Relaxed crystal structures

CrCu11 (P2/c), relaxed in r2SCAN:
{"group": "P2/c", "cell": {"a": 24.967, "b": 2.53, "c": 4.436, "beta": 90.6}, "sites": [["Cr", "2e", 0, 0.1727, 0.25], ["Cu", "2f", 0.5, 0.2499, 0.25], ["Cu", "4g", 0.0882, 0.2675, 0.5738], ["Cu", "4g", 0.1708, 0.2457, 0.9087], ["Cu", "4g", 0.2532, 0.251, 0.244], ["Cu", "4g", 0.3354, 0.2498, 0.5793], ["Cu", "4g", 0.4177, 0.2501, 0.9148]]}
